Relaxed structures from a DFT study of these cases:
- dichlorobis(cyclopentadienyl)hafnium adsorbed on a full inhibitor layer of (dimethylamino)trimethylsilane (bound by SiMe3(NMe2) + H* → SiC3H9* + C2H7N; 2.8 per nm²) on amorphous SiO2 with 4.1 OH per nm²
- the reaction O-[C3H9Si]* + HfCp2Cl2 → O-Hf(C5H5)2Cl* + [C3H9Si]Cl (HfCp2Cl2 = dichlorobis(cyclopentadienyl)hafnium) at a full inhibitor layer of (dimethylamino)trimethylsilane (bound by SiMe3(NMe2) + H* → SiC3H9* + C2H7N; 2.8 per nm²) on amorphous SiO2 with 4.1 OH per nm²
- the reaction O-H* + HfCp2Cl2 → O-Hf(C5H5)2Cl* + HCl (HfCp2Cl2 = dichlorobis(cyclopentadienyl)hafnium) at a full inhibitor layer of (dimethylamino)trimethylsilane (bound by SiMe3(NMe2) + H* → SiC3H9* + C2H7N; 2.8 per nm²) on amorphous SiO2 with 4.1 OH per nm²
- the reaction O-H* + HfCp2Cl2 → O-Hf(C5H5)Cl2* + CpH (HfCp2Cl2 = dichlorobis(cyclopentadienyl)hafnium) at a full inhibitor layer of (dimethylamino)trimethylsilane (bound by SiMe3(NMe2) + H* → SiC3H9* + C2H7N; 2.8 per nm²) on amorphous SiO2 with 4.1 OH per nm²
- dichlorobis(cyclopentadienyl)hafnium adsorbed on a full inhibitor layer of (dimethylamino)trimethylsilane (bound by SiMe3(NMe2) + H* → SiC3H9* + C2H7N; 2.8 per nm²), less one molecule per cell, on amorphous SiO2 with 4.1 OH per nm²
- the reaction O-H* + HfCp2Cl2 → O-Hf(C5H5)2Cl* + HCl (HfCp2Cl2 = dichlorobis(cyclopentadienyl)hafnium) at a full inhibitor layer of (dimethylamino)trimethylsilane (bound by SiMe3(NMe2) + H* → SiC3H9* + C2H7N; 2.8 per nm²), less one molecule per cell, on amorphous SiO2 with 4.1 OH per nm²
- the reaction O-H* + HfCp2Cl2 → O-Hf(C5H5)Cl2* + CpH (HfCp2Cl2 = dichlorobis(cyclopentadienyl)hafnium) at a full inhibitor layer of (dimethylamino)trimethylsilane (bound by SiMe3(NMe2) + H* → SiC3H9* + C2H7N; 2.8 per nm²), less one molecule per cell, on amorphous SiO2 with 4.1 OH per nm²
- the reaction O-[C3H9Si]* + HfCp2Cl2 → O-Hf(C5H5)2Cl* + [C3H9Si]Cl (HfCp2Cl2 = dichlorobis(cyclopentadienyl)hafnium) at a full inhibitor layer of (dimethylamino)trimethylsilane (bound by SiMe3(NMe2) + H* → SiC3H9* + C2H7N; 2.8 per nm²), less one molecule per cell, on amorphous SiO2 with 4.1 OH per nm²

They can include metastable forms and reference structures, such as a clean host or a free molecule. Learned potentials proposed many of the starting structures, and made any amorphous part.

A slab (C22Cl2H54HfO60Si33), relaxed in r2SCAN+rVV10 with the first 34 atoms held:
172
Lattice="12.0481 0 0 -0.1842 12.0409 0 0 0 30" pbc="T T F"
H 6.495 8.504 6
H 1.397 2.37 6.221
H 5.891 4.253 6.189
H 11.44 11.547 6.235
O 0.269 11.591 6.618
O 0.771 2.226 6.933
O 8.161 3.645 7.092
H 10.633 4.226 7.212
Si 6.606 3.958 7.436
Si 6.571 8.685 7.449
Si 0.771 0.764 7.654
O 7.192 10.182 7.744
H 2.94 4.14 7.884
Si 9.444 3.98 8.027
O 5.941 2.668 8.148
O 7.549 7.546 8.092
O 5.076 8.57 8.086
O 2.237 0.405 8.21
O 6.488 5.182 8.481
O 9.145 0.083 8.704
O 11.695 0.874 8.784
O 9.067 5.368 8.81
O 3.884 10.753 8.875
O 9.703 2.679 8.951
Si 7.654 6.183 8.968
Si 7.948 10.878 9.001
Si 3.326 0.06 9.346
Si 10.2 1.178 9.301
Si 4.285 9.267 9.312
O 8.806 9.659 9.647
O 2.968 8.441 9.835
O 6.863 11.426 10.101
O 5.329 9.28 10.562
O 2.308 11.819 10.685
Si 3.002 4.309 9.327
O 3.022 5.899 9.507
O 4.477 1.157 9.663
Si 5.362 2.514 9.672
O 4.353 3.726 9.995
O 1.746 3.634 10.103
O 7.313 6.457 10.515
Si 2.83 7.041 10.601
O 6.512 2.635 10.828
O 10.333 1.092 10.904
Si 9.19 9.474 11.21
O 1.363 6.827 11.279
O 10.663 10.047 11.43
O 11.699 3.283 11.572
Si 1.259 3.351 11.621
O 4.092 7.071 11.637
O 9.034 7.959 11.725
Si 7.108 11.474 11.726
O 9.046 3.156 11.757
Si 4.989 8.412 11.932
Si 10.446 2.335 11.952
Si 7.613 2.438 12.012
Si 7.705 7.054 11.956
Si 1.946 0.349 12.077
O 7.929 0.86 12.066
O 1.954 1.976 12.146
O 8.173 10.342 12.104
O 0.236 11.949 12.235
O 6.427 7.923 12.504
O 1.678 4.617 12.587
Si 1.118 6.143 12.738
Si 11.432 10.672 12.694
O 5.921 11.274 12.817
O 4.042 9.331 12.871
O 8.088 5.881 12.98
H 3.848 3.583 13.074
O 0.425 9.486 13.063
O 2.634 11.665 13.225
O 10.749 1.768 13.428
O 11.695 6.093 13.43
O 7.194 2.812 13.536
H 4.187 1.947 13.69
O 1.877 7.215 13.714
C 4.144 3.004 13.949
Si 3.321 10.359 13.899
O 10.431 11.207 13.867
H 5.145 3.334 14.217
Si 1.115 8.582 14.203
Si 10.342 0.653 14.53
O 9.534 4.182 14.461
Si 8.651 5.555 14.463
Si 5.891 11.343 14.466
H 0.714 3.586 14.633
H 5.913 7.355 14.769
O 2.285 9.499 14.806
O 6.264 0.821 14.936
O 8.801 1.014 14.89
H 1.168 1.901 14.869
Si 7.444 1.919 14.893
Si 11.268 6.65 14.929
O 9.657 6.763 14.93
O 4.392 10.952 14.92
O -0.113 8.131 15.154
C 1.274 2.906 15.275
H 9.891 3.933 15.327
O 6.85 10.331 15.265
Si 3.056 3.391 15.388
H 4.286 5.494 15.42
H 2.567 5.805 15.369
H 4.425 8.128 15.362
O 7.411 5.468 15.486
C 5.438 7.818 15.629
H 7.221 4.543 15.742
H 2.111 0.084 15.83
C 3.326 5.17 15.823
O 11.199 0.737 15.884
O 11.849 5.762 16.148
O 7.27 2.863 16.193
H 0.793 2.926 16.253
H 5.342 7.05 16.398
Si 6.386 9.195 16.419
H 8.616 8.108 16.551
H 1.641 10.564 16.589
C 1.534 11.635 16.721
H 3.319 5.358 16.895
H 2.342 7.488 16.893
H 10.755 9.901 16.88
Cl 3.825 2.287 17.015
H 8.506 0.116 17.071
Si 12.026 0.067 17.162
H 5.55 5.05 17.208
C 7.957 8.655 17.225
H 5.861 0.454 17.318
H 4.431 10.436 17.42
H 1.08 8.577 17.468
H 2.188 11.929 17.545
C 1.558 7.613 17.64
H 8.49 9.534 17.586
Si 0.29 6.238 17.686
C 10.935 10.582 17.715
Cl 9.848 3.443 17.787
H 7.997 5.93 17.794
C 5.244 9.802 17.775
C 7.991 0.439 17.962
H 1.782 4.252 18.045
C 6.594 0.611 18.092
C 6.073 4.892 18.136
H 10.381 7.712 18.11
H 7.737 8.031 18.092
Hf 7.527 2.888 18.2
H 4.784 8.897 18.188
H 9.979 10.804 18.189
H 0.966 1.958 18.392
C 7.363 5.361 18.451
H 11.544 10.05 18.451
C 0.186 1.226 18.606
C 1 4.779 18.592
C 10.855 6.869 18.615
H 2.05 7.66 18.617
H 5.76 10.306 18.591
H 10.114 6.079 18.735
H 0.224 4.06 18.849
H 11.354 1.766 18.94
C 8.587 0.808 19.187
C 5.606 4.118 19.226
H 4.647 3.627 19.281
H 0.555 0.607 19.432
H 9.642 0.805 19.405
C 6.326 1.083 19.394
H 1.443 5.14 19.526
H 11.156 7.211 19.61
C 7.695 4.885 19.745
H 5.349 1.301 19.796
C 7.566 1.213 20.072
C 6.604 4.138 20.228
H 8.63 5.053 20.259
H 7.709 1.542 21.09
H 6.546 3.645 21.186

A slab (C19ClH45HfO60Si32), relaxed in r2SCAN+rVV10 with the first 34 atoms held:
158
Lattice="12.0481 0 0 -0.1842 12.0409 0 0 0 30" pbc="T T F"
H 6.495 8.504 6
H 1.397 2.37 6.221
H 5.891 4.253 6.189
H 11.44 11.547 6.235
O 0.269 11.591 6.618
O 0.771 2.226 6.933
O 8.161 3.645 7.092
H 10.633 4.226 7.212
Si 6.606 3.958 7.436
Si 6.571 8.685 7.449
Si 0.771 0.764 7.654
O 7.192 10.182 7.744
H 2.94 4.14 7.884
Si 9.444 3.98 8.027
O 5.941 2.668 8.148
O 7.549 7.546 8.092
O 5.076 8.57 8.086
O 2.237 0.405 8.21
O 6.488 5.182 8.481
O 9.145 0.083 8.704
O 11.695 0.874 8.784
O 9.067 5.368 8.81
O 3.884 10.753 8.875
O 9.703 2.679 8.951
Si 7.654 6.183 8.968
Si 7.948 10.878 9.001
Si 3.326 0.06 9.346
Si 10.2 1.178 9.301
Si 4.285 9.267 9.312
O 8.806 9.659 9.647
O 2.968 8.441 9.835
O 6.863 11.426 10.101
O 5.329 9.28 10.562
O 2.308 11.819 10.685
Si 3.016 4.306 9.326
O 3.073 5.9 9.463
O 4.476 1.154 9.659
Si 5.362 2.508 9.667
O 4.365 3.725 9.994
O 1.775 3.648 10.139
O 7.296 6.462 10.511
Si 2.875 7.024 10.573
O 6.508 2.617 10.822
O 10.322 1.09 10.903
O 1.421 6.784 11.248
Si 9.194 9.456 11.211
O 11.705 3.28 11.543
O 10.673 10.004 11.465
Si 1.271 3.34 11.649
O 4.127 7.059 11.615
O 9.016 3.147 11.746
O 9.017 7.941 11.728
Si 7.104 11.454 11.727
Si 10.435 2.356 11.924
Si 4.977 8.423 11.932
Si 7.586 2.427 12.02
Si 7.671 7.06 11.955
Si 1.948 0.327 12.092
O 7.895 0.847 12.096
O 8.193 10.346 12.101
O 1.953 1.956 12.182
O 0.248 11.892 12.249
O 6.425 7.971 12.498
O 1.68 4.584 12.642
Si 1.163 6.13 12.708
Si 11.421 10.642 12.739
O 5.913 11.196 12.804
O 3.984 9.303 12.872
O 7.96 5.876 13
O 11.682 6.172 13.248
O 0.348 9.433 13.199
O 2.628 11.635 13.246
O 10.744 1.799 13.398
O 7.124 2.801 13.538
O 1.915 7.186 13.709
Si 3.294 10.326 13.928
O 10.421 11.238 13.886
O 9.52 4.16 14.321
Si 1.13 8.513 14.27
Si 8.644 5.533 14.427
Si 10.333 0.702 14.503
Si 5.893 11.261 14.453
H 5.962 7.126 14.629
Si 11.256 6.558 14.785
O 9.662 6.759 14.799
O 6.262 0.749 14.897
O 8.789 1.018 14.878
Si 7.41 1.884 14.874
O 2.254 9.498 14.876
O 4.395 10.888 14.938
H 10.22 4.053 14.977
H 4.53 8.073 15.064
O -0.026 7.93 15.247
O 6.847 10.229 15.235
C 5.468 7.656 15.436
O 7.532 5.401 15.581
H 2.021 0.205 15.809
O 11.224 0.906 15.826
H 7.381 4.465 15.83
O 11.728 5.401 15.809
H 5.065 4.547 16.051
H 11.209 9.89 16.12
O 7.231 2.784 16.203
H 5.193 6.922 16.193
H 8.911 8.552 16.245
H 2.628 6.007 16.252
Si 6.473 8.966 16.291
C 1.741 0.213 16.864
H 5.219 0.254 17.03
H 2.013 7.463 17.04
C 8.113 8.418 16.973
H 7.912 0.096 17.123
Si 11.938 0.095 17.086
H 1.051 3.194 17.149
C 5.048 4.451 17.126
C 2.088 6.376 17.127
C 11.144 10.389 17.083
H 2.126 1.136 17.304
Si 0.42 5.563 17.308
H 8.114 7.365 17.258
H 2.066 11.415 17.346
H 4.442 9.875 17.449
H 10.093 10.376 17.383
H 3.578 2.814 17.455
C 5.39 9.424 17.748
H 6.581 5.92 17.765
H 11.697 9.79 17.811
C 7.263 0.388 17.936
C 5.845 0.476 17.88
C 4.277 3.526 17.865
C 0.58 3.821 17.91
H 11.116 7.531 17.949
H 8.353 9.007 17.862
C 5.843 5.182 18.031
H 2.706 6.158 18.004
Hf 6.627 2.796 18.131
H 11.634 3.418 18.108
H 5.154 8.471 18.235
C 11.341 6.561 18.399
H 5.87 10.061 18.489
H 10.543 1.498 18.588
H 10.396 6.037 18.563
C 11.398 0.832 18.72
H 1.166 3.752 18.829
Cl 8.634 3.777 19.042
C 5.387 0.875 19.15
C 7.669 0.771 19.226
H 0.133 1.408 19.212
C 4.564 3.728 19.243
C 5.538 4.736 19.341
H 11.097 0.027 19.396
H 4.354 1.005 19.426
H 11.797 6.744 19.376
H 8.685 0.849 19.576
C 6.512 1.103 19.975
H 4.124 3.194 20.07
H 5.999 5.092 20.25
H 6.498 1.454 20.996

A slab (C19Cl2H46HfO60Si32), relaxed in r2SCAN+rVV10 with the first 34 atoms held:
160
Lattice="12.0481 0 0 -0.1842 12.0409 0 0 0 30" pbc="T T F"
H 6.495 8.504 6
H 1.397 2.37 6.221
H 5.891 4.253 6.189
H 11.44 11.547 6.236
O 0.269 11.591 6.618
O 0.771 2.226 6.933
O 8.161 3.645 7.092
H 10.633 4.226 7.212
Si 6.606 3.958 7.436
Si 6.571 8.685 7.449
Si 0.771 0.764 7.654
O 7.192 10.182 7.744
H 2.94 4.14 7.884
Si 9.444 3.98 8.027
O 5.941 2.668 8.148
O 7.549 7.546 8.092
O 5.076 8.57 8.086
O 2.237 0.405 8.21
O 6.488 5.182 8.481
O 9.145 0.083 8.704
O 11.695 0.874 8.784
O 9.067 5.368 8.81
O 3.884 10.753 8.875
O 9.703 2.679 8.951
Si 7.654 6.183 8.968
Si 7.948 10.878 9.001
Si 3.326 0.06 9.346
Si 10.2 1.178 9.301
Si 4.285 9.267 9.312
O 8.806 9.659 9.647
O 2.968 8.441 9.835
O 6.863 11.426 10.101
O 5.329 9.28 10.562
O 2.308 11.819 10.685
Si 3.013 4.303 9.33
O 3.031 5.899 9.464
O 4.472 1.161 9.661
Si 5.359 2.515 9.659
O 4.376 3.741 9.99
O 1.797 3.616 10.153
O 7.286 6.456 10.514
Si 2.856 7.024 10.579
O 6.541 2.633 10.771
O 10.342 1.093 10.906
Si 9.223 9.474 11.205
O 1.413 6.785 11.282
O 10.707 10.009 11.471
O 11.74 3.273 11.565
O 4.137 7.042 11.59
O 9.049 3.176 11.742
Si 1.308 3.33 11.674
O 9.013 7.957 11.698
Si 7.122 11.464 11.72
Si 10.457 2.363 11.918
Si 7.668 7.085 11.939
Si 4.97 8.411 11.921
Si 7.61 2.453 11.97
Si 2.006 0.304 12.131
O 7.904 0.869 12.075
O 8.219 10.364 12.088
O 1.977 1.937 12.207
O 0.324 11.833 12.373
O 6.412 7.974 12.527
O 1.713 4.588 12.648
Si 1.186 6.134 12.758
Si 11.401 10.625 12.798
O 5.935 11.188 12.792
O 3.987 9.264 12.876
O 7.972 5.956 13.044
O 2.771 11.65 13.251
O 10.698 1.854 13.421
O 11.73 6.135 13.367
O 0.218 9.376 13.355
O 7.112 2.856 13.458
O 1.951 7.221 13.709
O 10.307 11.277 13.82
Si 3.363 10.306 13.949
Si 1.15 8.499 14.352
Si 5.955 11.297 14.438
Si 10.249 0.716 14.484
H 4.391 3.379 14.518
H 5.249 4.921 14.646
Si 8.33 6.187 14.617
O 9.686 7.082 14.695
O 6.137 0.824 14.809
Si 7.307 1.928 14.792
O 8.717 1.127 14.864
Si 11.218 6.603 14.864
H 6.583 7.559 14.85
O 2.259 9.55 14.871
H 0.554 3.332 14.953
O 4.532 10.735 14.962
C 4.664 4.186 15.204
O 7.135 10.492 15.166
H 1.772 2.086 15.263
O 8.717 4.824 15.389
O 7.096 6.923 15.359
O 0.106 7.833 15.401
H 3.744 4.678 15.527
C 1.07 2.78 15.738
H 8.042 4.187 15.707
O 11.147 0.755 15.807
H 10.546 4.883 16.022
O 11.349 5.423 15.957
O 7.064 2.893 16.07
H 1.66 3.5 16.309
H 9.406 8.735 16.292
H 10.013 10.383 16.499
Si 5.598 3.527 16.669
H 4.452 1.325 16.825
Si 11.938 1.82 16.811
Si 7.552 10.299 16.788
C 9.289 9.653 16.868
H 9.854 3.182 16.987
Cl 3.265 7.015 17.012
H 2.973 9.917 17.194
H 8.398 0.61 17.342
H 6.407 8.129 17.269
H 6.667 5.624 17.424
H 0.398 9.2 17.416
H 5.301 9.49 17.383
C 4.612 2.176 17.491
H 1.655 0.28 17.623
H 6.669 0.357 17.605
H 1 5.202 17.572
C 6.322 9.165 17.595
C 10.626 2.826 17.674
C 7.468 11.933 17.685
H 3.626 2.571 17.754
C 6.131 4.802 17.901
H 9.537 9.437 17.912
C 0.836 0.845 18.073
C 2.429 9.815 18.119
H 11.042 3.687 18.201
C 1.07 9.421 18.232
H 5.079 1.818 18.411
H 10.12 2.197 18.412
H 5.274 5.242 18.415
H 0.195 0.136 18.603
C 1.071 5.463 18.614
H 6.783 4.351 18.654
H 6.451 9.18 18.681
H 7.651 11.745 18.748
H 1.268 1.521 18.816
H 11.382 6.823 18.834
Hf 2.365 7.536 19.18
H 2.917 4.429 19.315
C 0.194 6.344 19.278
C 2.947 9.981 19.413
C 2.068 5.06 19.532
C 0.746 9.385 19.608
H 3.967 10.224 19.662
H 11.831 9.137 20.023
C 1.912 9.698 20.343
Cl 4.402 7.374 20.446
C 0.642 6.474 20.624
C 1.789 5.67 20.777
H 0.181 7.07 21.396
H 2.003 9.72 21.419
H 2.385 5.581 21.671

A slab (C19Cl2H46HfO60Si32), relaxed in r2SCAN+rVV10 with the first 34 atoms held:
160
Lattice="12.0481 0 0 -0.1842 12.0409 0 0 0 30" pbc="T T F"
H 6.495 8.504 6
H 1.397 2.37 6.221
H 5.891 4.253 6.189
H 11.44 11.547 6.236
O 0.269 11.591 6.618
O 0.771 2.226 6.933
O 8.161 3.645 7.092
H 10.633 4.226 7.212
Si 6.606 3.958 7.436
Si 6.571 8.685 7.449
Si 0.771 0.764 7.654
O 7.192 10.182 7.744
H 2.94 4.14 7.884
Si 9.444 3.98 8.027
O 5.941 2.668 8.148
O 7.549 7.546 8.092
O 5.076 8.57 8.086
O 2.237 0.405 8.21
O 6.488 5.182 8.481
O 9.145 0.083 8.704
O 11.695 0.874 8.784
O 9.067 5.368 8.81
O 3.884 10.753 8.875
O 9.703 2.679 8.951
Si 7.654 6.183 8.968
Si 7.948 10.878 9.001
Si 3.326 0.06 9.346
Si 10.2 1.178 9.301
Si 4.285 9.267 9.312
O 8.806 9.659 9.647
O 2.968 8.441 9.835
O 6.863 11.426 10.101
O 5.329 9.28 10.562
O 2.308 11.819 10.685
Si 3.016 4.3 9.327
O 3.052 5.897 9.447
O 4.473 1.159 9.661
Si 5.359 2.513 9.658
O 4.374 3.737 9.992
O 1.797 3.619 10.15
O 7.287 6.453 10.515
Si 2.868 7.017 10.563
O 6.543 2.638 10.762
O 10.337 1.097 10.907
O 1.42 6.77 11.249
Si 9.21 9.476 11.211
O 10.692 10.008 11.494
O 11.736 3.272 11.555
O 4.141 7.038 11.583
Si 1.304 3.322 11.668
O 9.006 7.958 11.703
Si 7.113 11.474 11.721
O 9.042 3.183 11.754
Si 10.451 2.369 11.919
Si 7.667 7.078 11.943
Si 4.972 8.407 11.92
Si 7.6 2.46 11.971
Si 1.993 0.294 12.129
O 7.901 0.877 12.067
O 8.202 10.365 12.091
O 1.969 1.928 12.203
O 0.308 11.831 12.364
O 6.411 7.966 12.53
O 1.712 4.579 12.644
Si 1.188 6.127 12.723
Si 11.381 10.637 12.816
O 5.917 11.217 12.788
O 3.987 9.256 12.877
O 7.978 5.949 13.046
O 11.721 6.15 13.3
O 2.734 11.619 13.257
O 10.698 1.868 13.424
O 7.068 2.866 13.447
O 0.194 9.392 13.397
O 1.948 7.215 13.678
O 10.303 11.304 13.842
Si 3.352 10.287 13.957
Si 1.14 8.481 14.344
Si 5.93 11.321 14.436
Si 10.214 0.749 14.491
Si 8.35 6.157 14.619
O 9.71 7.042 14.701
O 6.09 0.846 14.823
O 8.667 1.133 14.815
Si 7.266 1.943 14.786
H 4.243 3.563 14.832
Si 11.237 6.547 14.822
H 5.202 5.049 14.908
H 6.653 7.571 14.862
O 2.27 9.498 14.885
O 4.515 10.74 14.958
H 1.868 1.731 15.051
O 7.114 10.515 15.153
H 0.907 3.192 15.345
O 8.747 4.788 15.373
O 7.124 6.902 15.37
O 0.134 7.759 15.396
C 4.644 4.325 15.506
H 8.082 4.146 15.706
C 1.402 2.345 15.828
O 11.404 5.297 15.837
O 11.032 0.842 15.85
H 10.594 4.762 15.875
H 3.796 4.849 15.957
O 7.073 2.91 16.068
H 2.209 2.746 16.445
H 9.937 10.143 16.361
H 9.223 8.533 16.454
H 1.254 11.24 16.724
Si 0.208 1.346 16.845
Si 5.707 3.575 16.835
Si 7.51 10.298 16.779
C 9.19 9.534 16.878
H 4.491 1.419 17.079
H 1.595 6.697 17.073
H 6.107 8.257 17.13
H 8.555 0.532 17.338
H 6.801 0.453 17.548
H 6.955 5.61 17.505
H 5.207 9.745 17.465
C 0.833 11.856 17.523
C 6.179 9.255 17.564
C 4.787 2.237 17.741
C 7.546 11.937 17.665
H 11.063 3.283 17.848
H 11.118 6.56 17.816
C 2.152 6.389 17.944
H 0.56 8.794 17.888
H 9.49 9.464 17.927
C 6.399 4.822 18.016
H 0.105 11.25 18.069
H 1.828 0.068 18.212
C 11.467 2.334 18.209
H 3.879 2.671 18.169
H 1.457 4.303 18.227
H 3.279 8.229 18.516
H 5.37 1.825 18.567
C 2.085 5.119 18.551
H 5.586 5.299 18.567
H 6.386 9.137 18.631
H 10.643 1.768 18.651
H 7.061 4.341 18.742
C 3.028 7.197 18.711
C 11.239 7.215 18.665
C -0.012 8.391 18.708
H 7.677 11.745 18.734
H 0.116 2.566 19.018
C 2.952 5.126 19.678
C 3.537 6.402 19.767
C 10.634 7.061 19.933
C -0.103 8.932 20.006
H 9.994 6.246 20.229
Hf 1.069 6.718 20.185
H 3.09 4.314 20.375
H 0.424 9.799 20.373
H 4.21 6.736 20.54
C 11.084 8.102 20.769
Cl 0.205 4.737 21.227
H 10.853 8.225 21.815
Cl 2.011 7.785 22.108

A slab (C19Cl2H46HfO60Si32), relaxed in r2SCAN+rVV10 with the first 34 atoms held:
160
Lattice="12.0481 0 0 -0.1842 12.0409 0 0 0 30" pbc="T T F"
H 6.495 8.504 6
H 1.397 2.37 6.221
H 5.891 4.253 6.189
H 11.44 11.547 6.236
O 0.269 11.591 6.618
O 0.771 2.226 6.933
O 8.161 3.645 7.092
H 10.633 4.226 7.212
Si 6.606 3.958 7.436
Si 6.571 8.685 7.449
Si 0.771 0.764 7.654
O 7.192 10.182 7.744
H 2.94 4.14 7.884
Si 9.444 3.98 8.027
O 5.941 2.668 8.148
O 7.549 7.546 8.092
O 5.076 8.57 8.086
O 2.237 0.405 8.21
O 6.488 5.182 8.481
O 9.145 0.083 8.704
O 11.695 0.874 8.784
O 9.067 5.368 8.81
O 3.884 10.753 8.875
O 9.703 2.679 8.951
Si 7.654 6.183 8.968
Si 7.948 10.878 9.001
Si 3.326 0.06 9.346
Si 10.2 1.178 9.301
Si 4.285 9.267 9.312
O 8.806 9.659 9.647
O 2.968 8.441 9.835
O 6.863 11.426 10.101
O 5.329 9.28 10.562
O 2.308 11.819 10.685
Si 3.012 4.303 9.33
O 3.026 5.898 9.464
O 4.472 1.162 9.662
Si 5.359 2.515 9.66
O 4.376 3.742 9.991
O 1.797 3.613 10.153
O 7.284 6.457 10.513
Si 2.855 7.024 10.579
O 6.542 2.632 10.771
O 10.341 1.091 10.907
Si 9.222 9.472 11.206
O 1.413 6.789 11.284
O 10.707 10.006 11.472
O 11.739 3.271 11.563
O 4.138 7.04 11.588
O 9.049 3.174 11.748
Si 1.307 3.329 11.674
O 9.013 7.954 11.699
Si 7.12 11.463 11.72
Si 10.458 2.36 11.921
Si 7.666 7.083 11.939
Si 4.969 8.41 11.921
Si 7.609 2.451 11.972
Si 2.005 0.303 12.132
O 7.901 0.867 12.078
O 8.216 10.361 12.088
O 1.976 1.936 12.21
O 0.322 11.832 12.371
O 6.41 7.973 12.529
O 1.709 4.587 12.648
Si 1.185 6.135 12.758
Si 11.401 10.622 12.798
O 5.931 11.186 12.79
O 3.982 9.26 12.875
O 7.965 5.951 13.043
O 2.768 11.646 13.252
O 10.704 1.85 13.424
O 11.726 6.137 13.361
O 0.221 9.376 13.355
O 7.106 2.856 13.458
O 1.949 7.218 13.713
O 10.307 11.274 13.821
Si 3.361 10.302 13.95
Si 1.147 8.496 14.356
Si 5.954 11.293 14.436
Si 10.248 0.714 14.485
H 4.372 3.334 14.544
Si 8.323 6.183 14.616
H 5.205 4.891 14.669
O 9.68 7.075 14.689
O 6.136 0.819 14.81
Si 7.305 1.926 14.792
H 6.576 7.55 14.829
O 8.716 1.128 14.859
Si 11.212 6.6 14.858
O 2.26 9.542 14.874
H 0.614 3.331 15.041
O 4.531 10.73 14.96
C 4.635 4.145 15.23
O 7.136 10.488 15.161
H 1.793 2.047 15.354
O 8.706 4.821 15.391
O 7.091 6.929 15.354
O 0.098 7.83 15.4
H 3.709 4.62 15.559
H 8.031 4.184 15.711
O 11.138 0.747 15.814
C 1.095 2.746 15.826
O 11.343 5.413 15.944
H 10.536 4.879 16.009
O 7.063 2.889 16.072
H 1.685 3.436 16.432
H 9.293 8.562 16.443
H 9.978 10.19 16.396
Si 5.594 3.504 16.687
Si 11.916 1.791 16.849
Si 7.534 10.28 16.786
H 4.484 1.284 16.866
C 9.239 9.553 16.889
H 9.854 3.193 16.982
Cl 3.209 6.964 17.043
H 6.176 8.213 17.166
H 2.851 9.847 17.207
H 8.525 0.542 17.336
H 6.605 5.64 17.413
C 4.646 2.137 17.529
H 0.291 9.115 17.515
H 5.253 9.68 17.477
H 6.779 0.414 17.57
H 0.903 5.187 17.601
C 6.237 9.217 17.585
H 1.577 0.205 17.688
C 10.596 2.81 17.687
C 7.541 11.922 17.673
H 3.659 2.514 17.816
C 6.121 4.795 17.905
H 9.519 9.475 17.945
C 0.761 0.783 18.125
H 11.012 3.653 18.241
C 2.338 9.748 18.15
C 0.986 9.346 18.31
H 5.14 1.786 18.437
H 10.054 2.18 18.398
H 5.267 5.196 18.454
H 0.091 0.083 18.63
H 6.819 4.367 18.631
C 1.006 5.423 18.648
H 6.435 9.113 18.656
H 7.692 11.733 18.741
H 1.192 1.44 18.887
H 11.326 6.776 18.955
Hf 2.324 7.476 19.22
H 2.87 4.368 19.267
C 0.151 6.286 19.36
C 2.897 9.927 19.426
C 2.031 4.996 19.525
H 3.923 10.179 19.64
C 0.709 9.318 19.697
H 11.809 9.066 20.146
C 1.895 9.644 20.391
Cl 4.369 7.329 20.474
C 0.642 6.386 20.693
C 1.791 5.575 20.792
H 0.204 6.963 21.494
H 2.022 9.673 21.463
H 2.413 5.463 21.665
